Relaxed point defects in Ag2Mo2O7 (P21/c)

Each is one defect in a periodic cell, named by the atoms that it adds and removes. Nearby atoms may have rearranged, and its site needn't be the most stable one. Unless it was free, the lattice is the bulk crystal's, which may come from another functional.

One interstitial O atom (Ag24Mo24O85, charge -1, atomic moments summing to 0.9 μB), loosely relaxed in r2SCAN:
133
Lattice="-8.8825 0 7.4154 -9.4169 0 -7.3644 0 -13.1524 0" pbc="T T T"
Ag -9.929 -5.371 -6.582
Mo -9.842 -1.619 -6.636
O -8.94 -12.586 -6.257
O -10.252 -8.249 -6.115
O -7.643 -5.004 -5.636
Mo -7.005 -6.531 -5.089
O -9.972 -1.601 -4.889
O -11.312 -6.072 -4.78
O -7.074 -0.943 -4.53
Ag -10.362 -11.929 -4.414
Mo -10.377 -8.227 -4.368
O -8.593 -7.205 -4.242
O -12.129 -8.46 -4.077
O -6.007 -8.444 -4.129
O -9.649 -9.726 -3.855
Ag -8.157 -3.043 -3.902
Ag -7.372 -10.194 -3.52
O -11.94 -3.473 -3.487
O -5.842 -3.473 -3.45
Ag -13.412 -10.125 -3.266
O -9.471 -4.795 -3.194
O -8.496 -12.346 -2.982
O -13.009 -6.011 -3.004
O -6.886 -6.025 -2.998
Ag -11.333 -1.26 -2.994
Ag -5.194 -1.239 -3.035
O -14.564 -12.258 -2.905
Mo -11.255 -4.975 -2.934
Mo -5.117 -4.955 -2.896
O -5.532 -11.676 -2.595
O -11.712 -11.476 -2.506
O -10.333 -7.16 -2.486
O -4.206 -7.148 -2.502
Mo -8.502 -6.652 -2.16
Mo -14.647 -6.674 -2.066
O -2.949 -1.627 -2.077
O -9.087 -1.681 -2.007
O -15.168 -1.627 -2.026
O -7.934 -8.189 -1.574
O -13.976 -8.188 -1.506
Mo -14.554 -0.099 -1.486
Mo -8.466 -0.124 -1.521
Mo -2.328 -0.098 -1.527
O -11.341 -4.911 -1.187
O -5.252 -4.897 -1.159
O -6.632 -0.65 -1.183
O -12.707 -0.561 -1.183
Mo -5.719 -11.594 -0.85
Ag -5.542 -7.835 -0.816
O -8.513 -5.606 -0.784
O -10.047 -12.589 -0.674
O -3.912 -12.595 -0.677
Mo -11.82 -11.547 -0.749
O -7.502 -11.406 -0.711
O -2.415 -5.688 -0.701
O -14.471 -5.615 -0.683
O -16.122 -12.578 -0.62
Ag -11.686 -7.756 -0.63
O -13.58 -11.328 -0.492
O -1.381 -11.326 -0.539
O -5.025 -10.074 -0.404
O -11.09 -10.054 -0.219
O -17.2 -10.05 -0.196
Ag -9.57 -3.594 -0.196
Ag -15.629 -3.605 -0.101
Ag -3.447 -3.624 -0.104
Ag -8.89 -9.644 0.198
Ag -2.69 -9.604 0.241
O -13.344 -3.105 0.181
Ag -14.875 -9.597 0.295
O -7.245 -3.137 0.282
O -1.147 -3.12 0.251
O -16.952 -1.832 0.538
O -10.853 -1.835 0.481
O -4.757 -1.85 0.49
O -14.406 -0.598 0.615
O -8.319 -0.576 0.603
O -2.212 -0.598 0.585
Mo -12.63 -1.627 0.734
Mo -6.525 -1.621 0.731
Ag -12.678 -5.333 0.767
Ag -6.637 -5.28 0.805
O -15.895 -7.548 0.925
O -9.789 -7.399 0.899
O -3.731 -7.631 0.956
O -11.774 -12.632 1.107
O -5.623 -12.583 1.058
O -6.706 -7.533 1.087
O -12.988 -8.205 1.289
Mo -3.79 -13.073 1.421
Mo -15.986 -13.091 1.475
Mo -9.914 -13.136 1.45
O -7.255 -9.975 1.591
O -4.376 -5.05 1.725
O -10.601 -4.933 1.781
O -15.364 -11.552 2.012
O -9.419 -11.578 2.021
O -3.154 -11.545 1.964
Mo -3.772 -6.571 2.33
Mo -9.796 -6.403 2.323
O -12.752 -1.692 2.475
O -6.661 -1.567 2.475
Mo -6.965 -8.484 2.584
O -14.061 -6.034 2.64
O -8.109 -5.684 2.64
O -3.792 -0.915 2.842
Ag -13.045 -11.906 2.949
O -9.888 -0.971 2.87
Ag -6.952 -11.758 2.967
Mo -13.119 -8.208 3.031
O -8.632 -8.244 3.208
O -11.338 -7.191 3.196
O -5.326 -7.237 3.218
O -12.39 -9.706 3.532
Ag -10.917 -3.052 3.48
Ag -4.827 -3.015 3.456
O -6.035 -9.622 3.688
Ag -10.048 -10.045 3.874
O -8.63 -3.345 4.095
O -12.229 -4.76 4.296
O -6.144 -4.664 4.313
Ag -7.98 -1.124 4.358
O -11.194 -12.25 4.482
O -9.693 -5.935 4.458
Mo -7.907 -4.853 4.581
O -8.346 -11.521 4.889
O -7.02 -6.954 5.172
Mo -11.244 -6.653 5.272
O -10.625 -8.199 5.792
O -9.375 -0.575 6.245
O -8.087 -4.804 6.329
Mo -8.496 -11.537 6.639
Ag -8.397 -7.795 6.768

One interstitial Ag atom (Ag25Mo24O84, charge +1), loosely relaxed in r2SCAN:
133
Lattice="-8.8825 0 7.4154 -9.4169 0 -7.3644 0 -13.1524 0" pbc="T T T"
Ag -9.93 -5.398 -6.6
Mo -9.863 -1.604 -6.618
O -8.892 -12.519 -6.266
O -10.295 -8.188 -6.101
O -7.73 -5.117 -5.637
Mo -7.049 -6.628 -5.059
Ag -7.433 -3.075 -4.931
O -9.995 -1.454 -4.889
O -11.34 -6.036 -4.714
O -7.046 -0.87 -4.528
Ag -10.348 -11.995 -4.373
Mo -10.449 -8.248 -4.356
O -8.617 -7.276 -4.187
O -12.224 -8.435 -4.123
O -6.088 -8.421 -4.102
O -9.751 -9.766 -3.91
Ag -13.509 -10.175 -3.452
Ag -7.405 -10.134 -3.455
O -11.931 -3.481 -3.318
O -5.814 -3.502 -3.277
O -9.479 -4.849 -3.069
O -13.048 -6.01 -2.964
O -6.94 -6.04 -2.953
Ag -5.19 -1.205 -2.982
O -14.515 -12.238 -2.883
O -8.419 -12.139 -2.9
Ag -11.298 -1.258 -2.944
Mo -5.106 -5.055 -2.817
Mo -11.258 -5.003 -2.841
O -5.556 -11.449 -2.476
O -10.343 -7.246 -2.45
O -11.661 -11.487 -2.449
O -4.237 -7.18 -2.447
Ag -7.928 -3.412 -2.174
Mo -14.63 -6.663 -2.101
Mo -8.519 -6.75 -2.108
O -15.148 -1.612 -2.007
O -2.966 -1.623 -2.037
O -9.067 -1.489 -2.048
O -7.875 -8.265 -1.551
Mo -8.423 -13.123 -1.473
O -13.999 -8.184 -1.542
Mo -14.504 -0.078 -1.466
Mo -2.347 -0.091 -1.489
O -6.586 -0.535 -1.169
O -11.403 -5.051 -1.09
O -5.26 -5.057 -1.076
O -12.675 -0.574 -1.131
Mo -11.795 -11.524 -0.71
Mo -5.684 -11.532 -0.739
O -8.503 -5.715 -0.702
O -2.384 -5.695 -0.69
O -14.636 -5.65 -0.694
O -16.085 -12.569 -0.601
O -3.927 -12.572 -0.631
O -9.996 -12.523 -0.597
O -1.362 -11.329 -0.557
Ag -11.76 -7.811 -0.593
Ag -5.641 -7.838 -0.585
O -13.573 -11.347 -0.483
O -7.467 -11.335 -0.49
Ag -15.585 -3.483 -0.398
O -17.172 -10.032 -0.305
O -4.979 -10.059 -0.153
O -11.1 -10.03 -0.162
Ag -3.431 -3.624 -0.088
Ag -9.683 -3.722 0.054
O -7.201 -3.114 0.068
Ag -14.867 -9.618 0.272
Ag -8.801 -9.621 0.336
Ag -2.674 -9.614 0.284
O -13.318 -3.111 0.251
O -1.146 -3.14 0.357
O -16.959 -1.811 0.536
O -10.83 -1.839 0.536
O -4.737 -1.836 0.472
O -14.382 -0.581 0.642
O -8.289 -0.602 0.629
O -2.223 -0.589 0.592
Mo -6.509 -1.631 0.707
Ag -12.782 -5.36 0.825
Ag -6.645 -5.345 0.837
Mo -12.605 -1.619 0.781
O -15.929 -7.607 0.931
O -9.878 -7.509 0.908
O -3.772 -7.51 0.887
O -11.711 -12.618 1.171
O -5.643 -12.641 1.162
O -13.065 -8.239 1.331
O -6.994 -8.248 1.305
Mo -9.861 -13.098 1.494
Mo -3.797 -13.111 1.48
Mo -15.95 -12.992 1.472
O -10.522 -4.999 1.841
O -4.383 -4.978 1.775
O -9.253 -11.551 2.022
O -3.174 -11.579 2.026
O -15.3 -11.48 2.026
Mo -9.854 -6.541 2.339
Mo -3.764 -6.523 2.308
O -6.659 -1.773 2.438
O -12.755 -1.664 2.526
O -8.023 -6.024 2.638
O -14.112 -6.037 2.686
O -3.771 -0.976 2.878
O -9.846 -0.929 2.918
Ag -13.094 -11.939 3.025
Ag -6.987 -11.92 2.965
Mo -7.123 -8.217 3.048
Mo -13.18 -8.236 3.072
O -11.418 -7.21 3.211
O -5.344 -7.184 3.163
O -8.902 -8.412 3.288
Ag -4.824 -3.048 3.482
O -12.479 -9.734 3.574
O -6.418 -9.708 3.577
Ag -10.953 -3.025 3.552
Ag -10.161 -10.195 3.935
O -8.656 -3.467 3.988
O -12.241 -4.797 4.348
O -6.17 -4.756 4.275
O -9.707 -6.015 4.445
Ag -7.965 -1.228 4.375
O -11.228 -12.249 4.506
Mo -7.94 -4.953 4.529
O -8.331 -11.634 4.87
O -7.05 -7.144 4.936
Mo -11.267 -6.694 5.307
O -10.658 -8.229 5.843
O -8.064 -4.907 6.272
O -9.396 -0.599 6.277
Mo -8.478 -11.543 6.614
Ag -8.411 -7.815 6.778

One interstitial Mo atom (Ag24Mo25O84, charge +6), loosely relaxed in r2SCAN:
133
Lattice="-8.8825 0 7.4154 -9.4169 0 -7.3644 0 -13.1524 0" pbc="T T T"
Ag -9.884 -5.346 -6.763
Mo -9.827 -1.662 -6.525
O -10.287 -8.167 -6.289
O -8.953 -12.635 -6.119
O -7.699 -4.983 -5.848
Mo -7.043 -6.504 -5.293
O -11.329 -6.009 -4.906
O -9.969 -1.74 -4.791
Mo -10.417 -8.215 -4.542
O -8.608 -7.187 -4.411
O -12.194 -8.398 -4.288
O -6.043 -8.435 -4.33
O -7.126 -0.938 -4.336
Ag -10.285 -11.937 -4.245
O -9.702 -9.714 -4.056
Ag -8.094 -3.106 -4.041
Ag -7.389 -10.101 -3.548
O -11.94 -3.482 -3.455
O -5.829 -3.465 -3.544
Ag -13.468 -10.044 -3.269
O -9.472 -4.795 -3.298
O -6.896 -6.016 -3.201
O -13.063 -6.012 -3.132
Mo -11.244 -5.005 -3.008
Mo -5.142 -4.975 -3.049
Ag -11.322 -1.251 -2.902
Ag -5.256 -1.261 -2.902
O -14.485 -12.227 -2.728
O -8.455 -12.064 -2.713
O -4.166 -7.132 -2.687
O -10.3 -7.205 -2.638
O -5.554 -11.37 -2.413
O -11.633 -11.504 -2.328
Mo -8.46 -6.727 -2.343
Mo -14.629 -6.595 -2.254
O -9.106 -1.426 -1.925
O -7.782 -8.23 -1.769
O -15.065 -1.608 -1.826
O -14.118 -8.163 -1.723
O -3.101 -1.543 -1.742
Mo -2.33 -0.007 -1.355
Mo -8.371 -13.102 -1.345
O -11.365 -5.046 -1.263
O -5.293 -4.976 -1.306
Mo -14.488 -0.044 -1.297
Ag -9.185 -3.532 -1.198
O -6.586 -0.501 -1.059
O -8.411 -5.667 -0.957
Ag -11.755 -7.897 -0.864
O -2.325 -5.653 -0.876
O -14.594 -5.593 -0.855
O -12.608 -0.587 -0.918
Ag -5.569 -7.816 -0.836
Mo -5.655 -11.472 -0.69
Mo -11.778 -11.549 -0.605
O -16.072 -12.579 -0.462
O -3.916 -12.507 -0.425
O -1.404 -11.34 -0.439
O -9.987 -12.533 -0.322
O -13.551 -11.39 -0.312
O -7.428 -11.318 -0.34
Ag -3.44 -3.633 -0.157
Ag -15.599 -3.545 -0.154
O -11.078 -10.057 -0.054
O -4.951 -10.009 -0.107
Ag -8.828 -9.53 -0.069
O -17.203 -10.063 -0.013
Ag -2.638 -9.47 0.044
Ag -14.877 -9.596 0.241
O -1.167 -3.106 0.243
O -13.312 -3.192 0.398
O -5.256 -2.337 0.462
O -9.849 -7.391 0.584
Ag -12.623 -5.466 0.618
Ag -6.58 -5.25 0.558
O -16.938 -1.852 0.64
O -15.922 -7.505 0.711
O -3.769 -7.485 0.684
O -10.722 -2.146 0.728
O -14.383 -0.697 0.832
O -8.276 -0.54 0.763
O -2.164 -0.532 0.796
O -7.915 -3.075 0.871
Mo -12.723 -1.667 0.906
O -6.964 -8.466 1.093
O -13.042 -8.153 1.09
Mo -6.491 -1.308 1.063
O -5.613 -12.741 1.312
O -11.691 -12.7 1.412
Mo -16.018 -13.118 1.647
Mo -9.899 -13.033 1.642
Mo -3.629 -12.926 1.635
O -4.381 -5.001 1.608
O -10.138 -4.715 1.609
Mo -9.463 -3.109 1.744
Mo -3.708 -6.516 2.115
O -15.346 -11.606 2.165
Mo -9.679 -6.824 2.187
O -3.13 -11.41 2.255
O -9.281 -11.633 2.379
O -7.919 -6.08 2.353
O -14.084 -6.006 2.464
O -12.686 -1.758 2.635
Mo -13.182 -8.163 2.836
Mo -6.991 -8.168 2.782
O -6.579 -1.617 2.758
O -9.709 -1.303 2.835
O -11.374 -7.024 2.868
O -8.951 -8.348 2.986
O -5.361 -7.205 2.968
O -3.757 -0.869 2.965
Ag -13.138 -11.819 3.113
Ag -6.968 -11.893 3.275
O -12.368 -9.615 3.347
O -6.473 -9.626 3.53
O -8.693 -3.501 3.473
Ag -4.744 -2.971 3.707
Ag -10.18 -10.11 4.118
O -6.147 -4.692 4.054
Ag -11.094 -2.879 4.114
O -9.655 -5.889 4.201
O -12.22 -4.763 4.161
Mo -7.871 -5.004 4.354
O -11.23 -12.305 4.561
Ag -7.95 -1.306 4.692
O -7.139 -6.934 4.78
O -8.336 -11.486 5.066
Mo -11.251 -6.568 5.076
O -10.559 -8.115 5.517
O -8.047 -4.578 5.999
O -9.417 -0.583 6.341
Ag -8.377 -7.869 6.631
Mo -8.486 -11.538 6.805

One interstitial Mo atom (Ag24Mo25O84, charge +5, atomic moments summing to 0.9 μB), loosely relaxed in r2SCAN:
133
Lattice="-8.8825 0 7.4154 -9.4169 0 -7.3644 0 -13.1524 0" pbc="T T T"
Ag -9.871 -5.34 -6.769
Mo -9.837 -1.645 -6.525
O -10.278 -8.173 -6.281
O -8.955 -12.621 -6.122
O -7.701 -4.973 -5.834
Mo -7.042 -6.492 -5.275
O -11.327 -6.022 -4.888
O -9.975 -1.723 -4.788
Mo -10.411 -8.216 -4.536
O -8.61 -7.176 -4.397
O -7.127 -0.943 -4.353
Ag -10.31 -11.921 -4.266
O -12.183 -8.42 -4.282
O -6.04 -8.426 -4.316
O -9.682 -9.709 -4.043
Ag -8.104 -3.097 -4.035
Ag -7.38 -10.114 -3.522
O -5.836 -3.468 -3.497
O -11.948 -3.486 -3.443
Ag -13.492 -10.051 -3.267
O -9.479 -4.788 -3.273
O -6.896 -6.018 -3.188
O -13.052 -6.035 -3.122
Mo -11.256 -5.011 -3.002
Mo -5.143 -4.98 -3.018
Ag -5.257 -1.25 -2.904
Ag -11.331 -1.233 -2.914
O -14.491 -12.229 -2.734
O -8.47 -12.117 -2.732
O -4.158 -7.12 -2.689
O -10.297 -7.21 -2.623
O -5.564 -11.429 -2.397
O -11.633 -11.536 -2.327
Mo -8.463 -6.729 -2.331
Mo -14.637 -6.605 -2.248
O -9.124 -1.473 -1.902
O -7.782 -8.229 -1.758
O -15.094 -1.609 -1.836
O -3.065 -1.559 -1.789
O -14.119 -8.187 -1.736
Mo -2.332 -0.018 -1.368
Mo -8.388 -13.136 -1.346
O -11.381 -5.057 -1.254
O -5.303 -5.001 -1.276
Mo -14.503 -0.052 -1.304
Ag -9.224 -3.559 -1.14
O -6.606 -0.552 -1.059
O -8.411 -5.66 -0.95
O -12.633 -0.59 -0.936
Ag -11.762 -7.873 -0.841
Ag -5.565 -7.824 -0.817
O -2.316 -5.675 -0.849
O -14.59 -5.623 -0.834
Mo -5.679 -11.509 -0.669
Mo -11.792 -11.541 -0.601
O -16.085 -12.569 -0.472
O -3.917 -12.525 -0.46
O -7.461 -11.352 -0.358
O -1.403 -11.333 -0.438
O -9.998 -12.541 -0.338
O -13.561 -11.365 -0.329
Ag -15.613 -3.534 -0.179
O -11.071 -10.049 -0.074
O -4.984 -10.037 -0.102
Ag -3.407 -3.648 -0.146
O -17.207 -10.054 -0.024
Ag -8.823 -9.533 -0.023
Ag -2.65 -9.492 0.067
Ag -14.883 -9.58 0.231
O -1.155 -3.102 0.247
O -13.352 -3.169 0.404
O -5.11 -2.262 0.472
O -9.837 -7.373 0.585
Ag -12.651 -5.444 0.623
Ag -6.576 -5.281 0.593
O -16.949 -1.835 0.636
O -15.925 -7.5 0.735
O -3.758 -7.505 0.697
O -10.763 -2.118 0.701
O -14.391 -0.666 0.807
O -8.3 -0.564 0.763
O -2.183 -0.54 0.771
O -7.756 -3.07 0.866
Mo -12.704 -1.656 0.892
Mo -6.51 -1.422 1.021
O -6.982 -8.457 1.101
O -13.042 -8.14 1.106
O -5.622 -12.741 1.265
O -11.707 -12.668 1.365
Mo -16.016 -13.11 1.638
Mo -9.899 -13.038 1.617
Mo -3.679 -12.948 1.616
O -4.371 -5.017 1.617
O -10.032 -4.718 1.589
Mo -9.409 -3.034 1.697
Mo -3.714 -6.536 2.131
O -15.352 -11.599 2.172
O -3.165 -11.43 2.226
Mo -9.695 -6.717 2.158
O -9.283 -11.645 2.37
O -7.879 -6.074 2.385
O -14.085 -5.986 2.477
O -12.713 -1.703 2.625
O -6.556 -1.543 2.746
Mo -7.032 -8.158 2.795
O -9.728 -1.342 2.822
Mo -13.178 -8.153 2.853
O -11.37 -6.995 2.864
O -8.964 -8.281 2.985
O -5.354 -7.228 2.975
O -3.763 -0.886 2.953
Ag -13.135 -11.827 3.115
Ag -6.957 -11.91 3.246
O -12.371 -9.611 3.354
O -8.576 -3.506 3.449
O -6.522 -9.624 3.543
Ag -4.756 -2.97 3.698
Ag -11.095 -2.884 4.036
Ag -10.165 -10.084 4.106
O -6.086 -4.735 4.088
O -9.658 -5.871 4.227
O -12.225 -4.745 4.199
Mo -7.843 -4.973 4.336
O -11.222 -12.294 4.557
Ag -7.956 -1.291 4.68
O -7.131 -6.953 4.792
O -8.34 -11.479 5.051
Mo -11.226 -6.563 5.085
O -10.572 -8.129 5.516
O -8.034 -4.571 5.994
O -9.408 -0.571 6.339
Ag -8.379 -7.855 6.629
Mo -8.489 -11.529 6.792

O in place of one Ag atom (Ag23Mo24O85, charge +1), loosely relaxed in r2SCAN:
132
Lattice="-8.8825 0 7.4154 -9.4169 0 -7.3644 0 -13.1524 0" pbc="T T T"
Mo -9.811 -1.616 -6.698
Ag -9.954 -5.309 -6.632
O -8.886 -12.627 -6.339
O -10.262 -8.288 -6.086
O -7.688 -4.959 -5.656
Mo -7.067 -6.497 -5.123
O -9.934 -1.748 -4.946
O -11.292 -5.956 -4.767
O -7.065 -0.96 -4.59
Mo -10.403 -8.209 -4.34
O -6.09 -8.429 -4.186
O -8.636 -7.158 -4.246
O -12.193 -8.345 -4.096
Ag -8.137 -2.981 -3.919
O -9.733 -9.667 -3.744
Ag -7.419 -10.163 -3.576
Ag -13.459 -10.127 -3.541
O -5.855 -3.465 -3.436
O -11.938 -3.33 -3.33
O -10.87 -12.425 -3.205
Ag -11.348 -1.271 -3.158
O -9.463 -4.681 -3.14
O -6.913 -5.99 -3.027
O -13.004 -5.899 -2.992
Ag -5.225 -1.238 -3.008
O -14.458 -12.214 -2.912
O -8.242 -12.21 -2.907
Mo -5.13 -4.962 -2.927
Mo -11.217 -4.889 -2.878
O -11.672 -11.607 -2.536
O -5.563 -11.45 -2.466
O -4.231 -7.16 -2.539
O -10.329 -7.078 -2.462
Mo -14.578 -6.614 -2.148
Mo -8.482 -6.643 -2.146
O -15.096 -1.619 -2.092
O -2.96 -1.582 -2.069
O -9.11 -1.531 -2.087
O -7.865 -8.165 -1.591
O -13.933 -8.135 -1.603
Mo -14.504 -0.095 -1.519
Mo -2.319 -0.055 -1.53
Mo -8.412 -0.032 -1.52
O -5.242 -4.956 -1.179
O -12.642 -0.552 -1.154
O -6.592 -0.574 -1.166
O -11.317 -4.896 -1.141
O -2.387 -5.655 -0.804
O -16.054 -12.569 -0.673
Mo -5.688 -11.506 -0.725
Ag -11.704 -7.779 -0.655
Ag -5.582 -7.796 -0.655
O -14.587 -5.624 -0.721
O -8.473 -5.622 -0.747
O -9.984 -12.492 -0.64
O -3.894 -12.548 -0.649
O -13.517 -11.265 -0.57
O -1.355 -11.303 -0.599
Mo -11.773 -11.567 -0.509
O -7.46 -11.324 -0.465
O -17.158 -10.05 -0.236
O -11.077 -10.026 -0.207
O -4.976 -10.024 -0.174
Ag -3.416 -3.608 -0.232
Ag -15.637 -3.611 -0.133
Ag -9.509 -3.535 -0.132
O -1.131 -3.077 0.089
Ag -14.889 -9.542 0.215
O -7.197 -3.116 0.175
Ag -8.721 -9.565 0.271
Ag -2.647 -9.598 0.283
O -13.295 -3.151 0.267
O -16.932 -1.856 0.439
O -4.693 -1.866 0.454
O -10.839 -1.76 0.524
O -14.363 -0.591 0.57
O -8.292 -0.626 0.617
O -2.158 -0.554 0.587
Ag -6.587 -5.34 0.747
Mo -12.633 -1.632 0.749
Mo -6.451 -1.637 0.697
Ag -12.686 -5.38 0.766
O -15.972 -7.485 0.868
O -9.817 -7.527 0.854
O -3.704 -7.483 0.854
O -5.604 -12.63 1.111
O -11.716 -12.51 1.173
O -13.068 -8.2 1.236
O -6.918 -8.164 1.26
Mo -15.979 -13.077 1.434
Mo -3.732 -13.044 1.43
Mo -9.801 -13.141 1.476
O -10.446 -4.984 1.706
O -4.338 -4.95 1.709
O -15.308 -11.565 1.987
O -9.236 -11.59 2.025
O -3.217 -11.498 1.962
Mo -9.819 -6.511 2.263
Mo -3.703 -6.482 2.266
O -6.617 -1.653 2.444
O -12.751 -1.595 2.492
O -14.105 -6.023 2.603
O -7.986 -6.003 2.601
O -3.736 -0.929 2.844
O -9.845 -0.951 2.908
Ag -6.952 -11.912 2.976
Mo -13.203 -8.205 2.986
Mo -7.069 -8.18 3.005
Ag -13.15 -11.941 3.086
O -11.401 -7.18 3.112
O -5.279 -7.133 3.13
O -8.839 -8.417 3.231
Ag -4.84 -3.052 3.394
O -12.47 -9.702 3.469
O -6.346 -9.681 3.496
Ag -10.943 -3.005 3.538
Ag -10.154 -10.162 3.893
O -8.643 -3.462 3.992
O -12.248 -4.755 4.225
O -6.154 -4.732 4.263
O -9.698 -6.008 4.352
Ag -7.938 -1.239 4.366
O -11.225 -12.217 4.459
Mo -7.924 -4.961 4.495
O -8.314 -11.527 4.864
O -6.992 -7.14 4.89
Mo -11.275 -6.675 5.208
O -10.648 -8.195 5.776
O -8.071 -4.978 6.239
O -9.369 -0.554 6.181
Mo -8.473 -11.538 6.611
Ag -8.425 -7.805 6.761

O in place of one Ag atom (Ag23Mo24O85, charge -1), loosely relaxed in r2SCAN:
132
Lattice="-8.8825 0 7.4154 -9.4169 0 -7.3644 0 -13.1524 0" pbc="T T T"
Ag -9.893 -5.367 -6.675
Mo -9.856 -1.652 -6.635
O -8.986 -12.607 -6.212
O -10.257 -8.09 -6.213
O -7.628 -4.983 -5.712
Mo -6.991 -6.523 -5.191
O -9.979 -1.743 -4.897
O -11.291 -5.944 -4.795
Mo -10.378 -8.185 -4.462
O -7.128 -0.956 -4.48
Ag -10.319 -11.951 -4.37
O -8.562 -7.187 -4.359
O -12.148 -8.388 -4.222
O -6.055 -8.398 -4.227
O -9.687 -9.719 -4.048
Ag -8.132 -3.043 -3.837
Ag -13.406 -10.163 -3.468
Ag -7.364 -10.112 -3.454
O -5.77 -3.483 -3.52
O -11.903 -3.457 -3.232
O -13.001 -5.985 -3.074
O -6.862 -6 -3.076
O -9.404 -4.787 -3.085
Mo -5.079 -4.979 -2.965
O -8.382 -12.142 -2.873
Mo -11.177 -4.993 -2.859
Ag -5.239 -1.291 -2.904
Ag -11.272 -1.217 -2.931
O -14.54 -12.235 -2.844
O -10.26 -7.208 -2.589
O -11.665 -11.663 -2.489
O -4.213 -7.165 -2.538
O -5.534 -11.439 -2.438
Mo -8.423 -6.713 -2.221
Mo -14.551 -6.647 -2.182
O -9.02 -1.51 -2.098
O -15.194 -1.597 -1.979
O -2.942 -1.612 -2.037
O -7.798 -8.286 -1.776
O -13.912 -8.176 -1.645
Mo -2.337 -0.069 -1.479
Mo -8.388 -0.027 -1.482
Mo -14.573 -0.072 -1.42
O -5.226 -4.934 -1.219
O -11.375 -5.199 -1.148
O -6.555 -0.533 -1.133
O -12.737 -0.591 -1.038
O -2.358 -5.672 -0.802
O -14.529 -5.636 -0.779
Mo -11.793 -11.496 -0.742
Mo -5.661 -11.5 -0.698
Ag -5.595 -7.787 -0.676
O -8.396 -5.849 -0.747
O -3.905 -12.569 -0.607
O -16.148 -12.539 -0.584
O -9.964 -12.506 -0.615
Ag -11.695 -7.676 -0.629
O -13.567 -11.301 -0.5
O -7.428 -11.294 -0.46
O -1.397 -11.331 -0.497
O -11.089 -9.955 -0.401
Ag -15.718 -3.596 -0.201
Ag -3.447 -3.564 -0.235
O -17.218 -10.038 -0.129
O -4.941 -10.016 -0.148
Ag -14.874 -9.578 0.214
Ag -8.748 -9.578 0.187
O -7.156 -3.094 0.222
O -1.126 -3.141 0.153
Ag -2.655 -9.561 0.264
O -13.553 -3.037 0.341
O -10.778 -1.635 0.396
O -16.966 -1.813 0.527
O -4.724 -1.793 0.549
O -2.199 -0.618 0.622
O -8.262 -0.529 0.628
Ag -6.632 -5.306 0.697
O -14.466 -0.56 0.654
O -9.79 -7.637 0.849
O -15.865 -7.501 0.792
O -3.712 -7.452 0.808
Ag -12.66 -5.187 0.797
Mo -12.703 -1.595 0.815
Mo -6.517 -1.608 0.77
O -11.634 -12.417 1.136
O -5.594 -12.57 1.197
O -13.015 -8.286 1.234
O -6.916 -8.248 1.222
O -11.099 -2.79 1.18
Mo -16.039 -13.089 1.538
Mo -3.778 -13.114 1.502
Mo -9.812 -12.935 1.475
O -10.475 -5.163 1.737
O -4.355 -4.923 1.671
O -3.137 -11.576 2.028
O -9.149 -11.417 2.032
O -15.411 -11.562 2.094
Mo -3.71 -6.446 2.219
Mo -9.78 -6.625 2.263
O -6.666 -1.65 2.518
O -12.84 -1.281 2.528
O -7.949 -6.065 2.583
O -14.032 -6.03 2.56
O -3.739 -0.945 2.933
O -9.86 -0.801 2.869
Ag -6.982 -11.914 3.045
Mo -13.156 -8.251 2.971
Mo -7.021 -8.222 2.967
Ag -13.149 -12.002 3.057
O -11.356 -7.301 3.145
O -5.279 -7.148 3.068
O -8.783 -8.464 3.25
O -12.504 -9.772 3.497
O -6.278 -9.702 3.494
Ag -4.798 -2.998 3.535
Ag -10.877 -3.007 3.555
Ag -10.189 -10.137 3.948
O -8.598 -3.488 3.931
O -12.185 -4.796 4.219
O -6.115 -4.757 4.203
O -9.664 -6.044 4.36
Mo -7.885 -4.984 4.438
Ag -8.024 -1.233 4.389
O -11.231 -12.218 4.529
O -8.366 -11.457 4.927
O -6.966 -7.158 4.864
Mo -11.251 -6.689 5.21
O -10.643 -8.225 5.769
O -8.017 -4.964 6.189
O -9.378 -0.548 6.244
Mo -8.507 -11.521 6.67
Ag -8.358 -7.814 6.673
